Relaxed surfaces of BiGeBO5 (P31)

Miller indices refer to the conventional cell with roughly a = 7.0 Å, c = 6.8 Å. A slab's termination, or an adsorbate's site, needn't be the most stable one. Unless it was free, the lattice is the bulk crystal's, which may come from another functional.

A (11-20) slab (9 B, 9 Bi, 9 Ge and 45 O atoms), relaxed in r2SCAN with the first 27 atoms held:
72
Lattice="6.8018 0 0 0 11.9862 0 0 0 24.4822" pbc="T T F"
O 4.447 2.859 10.321
O 2.376 9.268 10.332
B 4.724 6.6 10.69
O 2.18 0.854 10.81
B 2.457 5.296 10.845
O 6.093 6.113 10.752
O 4.643 11.052 10.926
O 2.155 3.88 11.243
O 3.826 5.594 11.236
O 4.563 7.948 11.326
O 1.558 6.272 11.444
Bi 6.785 0.014 11.736
Ge 3.386 11.971 11.679
B 0.189 6.083 11.897
O 0.108 9.645 12.174
O 6.715 2.28 12.302
Ge 1.118 3.468 12.62
Bi 4.518 3.503 12.566
Bi 2.251 8.47 12.59
Ge 5.653 8.534 12.593
O 4.422 0.971 12.725
O 0.028 4.859 12.747
O 2.296 11.166 12.82
O 6.689 7.135 12.924
O 2.376 3.275 13.792
O 4.447 8.852 13.781
B 4.724 0.607 14.15
O 3.706 11.708 7.118
O 2.29 6.38 7.179
B 4.752 0.558 7.469
O 5.98 11.981 7.502
B 2.447 11.434 7.565
O 4.486 1.859 7.809
O 2.207 10.083 7.783
O 1.541 0.416 7.881
O 4.701 4.531 7.971
Ge 3.507 5.752 8.217
Bi 0.318 5.999 8.443
B 0.174 0.243 8.502
O 0.21 3.801 8.787
Ge 5.498 2.885 8.925
O 6.775 8.351 8.928
Ge 1.132 9.597 9.133
O 4.375 6.96 9.246
O 6.725 1.417 9.328
Bi 2.158 2.471 9.345
O 2.246 5.252 9.407
Bi 4.437 9.347 9.439
O 0.206 11.055 9.44
O 6.111 0.128 14.143
O 4.608 5.143 14.215
O 2.204 6.897 14.185
B 2.465 11.276 14.364
O 2.132 9.819 14.608
O 4.579 1.981 14.711
O 3.846 11.568 14.673
O 1.578 0.225 14.941
Ge 3.366 6.01 15.142
Bi 6.63 5.982 15.192
B 0.198 0.061 15.387
O 6.776 3.739 15.716
Bi 2.349 2.848 16.032
O 4.52 7.004 16.033
O 0.021 8.172 15.956
Bi 4.541 9.234 16.019
Ge 5.608 2.489 16.103
O 2.31 4.999 16.094
Ge 1.193 9.455 16.113
O 0.008 10.767 16.105
O 6.657 1.119 16.354
O 4.297 3.014 17.095
O 2.57 9.204 17.122

A (10-10) slab (6 B, 6 Bi, 6 Ge and 30 O atoms), relaxed in r2SCAN with the first 18 atoms held:
48
Lattice="6.8018 0 0 0 6.9203 0 0 0 27.8186" pbc="T T F"
B 0.189 0.454 11.55
O 4.447 3.795 11.797
O 6.689 1.879 11.914
O 2.155 5.14 12.085
O 0.028 6.739 12.898
O 2.18 2.302 13.223
Bi 4.518 5.474 13.42
Ge 1.118 5.471 13.484
O 6.715 4.283 13.802
O 4.643 0.812 14.218
Ge 3.386 1.984 14.411
Bi 6.785 2.038 14.446
O 2.376 5.89 14.595
O 4.422 3.361 14.824
O 2.296 1.858 15.802
O 0.108 0.218 16.002
O 4.563 5.244 16.116
B 4.724 3.759 16.24
O 1.945 5.514 7.327
O 4.69 4.338 8.182
Ge 3.319 5.441 8.326
Bi 6.553 5.441 8.615
O 4.388 6.804 8.868
O 2.415 5.204 9.881
O 0.038 3.784 10.018
B 4.644 0.3 10.232
O 4.428 1.787 10.241
O 6.065 6.88 10.528
Ge 5.64 2.881 10.883
O 1.544 0.342 11.034
B 2.471 6.141 11.008
Bi 2.43 2.976 11.066
O 3.82 6.612 11.279
O 6.122 3.394 16.486
Bi 2.05 6.404 16.84
Ge 5.669 6.329 16.983
B 2.463 2.655 17.083
O 1.618 3.817 17.092
O 3.867 3.094 17.222
B 0.24 3.894 17.543
O 0.065 5.359 17.821
O 4.563 0.378 17.875
O 2.042 1.593 18.024
O 6.794 3.213 18.808
Bi 4.818 1.996 19.305
Ge 1.194 2.033 19.588
O 6.67 0.967 19.978
O 2.578 2.404 20.49

A (10-11) slab (9 B, 9 Bi, 9 Ge and 45 O atoms), relaxed in r2SCAN with the first 26 atoms held:
72
Lattice="6.9203 0 0 -3.4601 9.0655 0 0 0 27.8706" pbc="T T F"
Bi 2.868 3.399 11.647
B -0.753 3.604 11.727
Bi 5.498 0.042 12.028
O 5.318 2.674 12.539
O -0.3 4.756 12.489
O 3.795 5.602 12.469
O -2.637 8.629 12.463
O -0.181 8.118 13.218
Ge 2.011 0.258 13.499
O 2.43 1.936 13.497
O 1.784 4.582 13.802
B 0.299 4.785 13.816
Ge 2.925 5.932 13.918
O 1.879 7.362 13.864
Ge 5.444 2.572 14.303
B 0.454 7.348 14.336
O 5.763 0.882 14.397
O -0.092 6.009 14.498
O -0.099 3.622 14.678
O 1.68 0.111 15.234
O 4.272 3.388 15.279
O 3.678 6.268 15.439
O 0.392 8.053 15.607
Bi 2.014 2.766 15.795
Bi 2.868 8.502 16.144
B -0.753 8.707 16.223
Bi 2.137 3.972 7.839
O 4.214 3.96 7.91
O 1.301 7.454 8.045
B 1.751 8.777 8.013
O 3.091 8.997 7.954
O 4.277 0.728 8.201
O -0.132 3.083 8.677
Ge -1.395 4.287 9.006
O 2.006 2.325 9.221
O -0.761 5.871 9.176
O -1.694 8.626 9.175
B -3.151 8.866 9.239
Ge 2.972 0.787 9.385
O 2.182 5.091 9.593
Ge 1.757 6.787 9.61
B 0.395 2.316 9.805
O -0.005 0.994 10.041
O 3.253 7.688 10.029
O 5.098 3.976 10.709
O 0.793 7.384 10.912
O 3.558 1.171 10.973
O 0.427 3.035 11.055
Bi -1.409 6.727 11.252
Bi -1.457 5.158 16.547
O 3.218 0.795 16.929
O 0.407 1.505 17.016
O 0.923 4.497 17.079
O -1.626 7.813 17.072
O 5.335 3.339 17.86
O 3.516 4.655 17.948
O 2.055 7.104 17.914
Ge 1.922 5.333 18.222
B 3.636 1.024 18.3
Ge -0.467 2.097 18.385
O 5.231 0.758 18.508
O 3.272 2.329 18.655
B 4.098 3.494 18.747
Ge -1.508 7.78 18.843
O -0.983 6.12 19.013
O -0.25 8.959 19.216
O -2.91 8.231 19.732
O 0.264 2.784 19.796
O 1.51 5.53 19.913
Bi 1.908 7.946 19.855
O 4.468 3.84 20.07
Bi -0.599 4.585 20.583
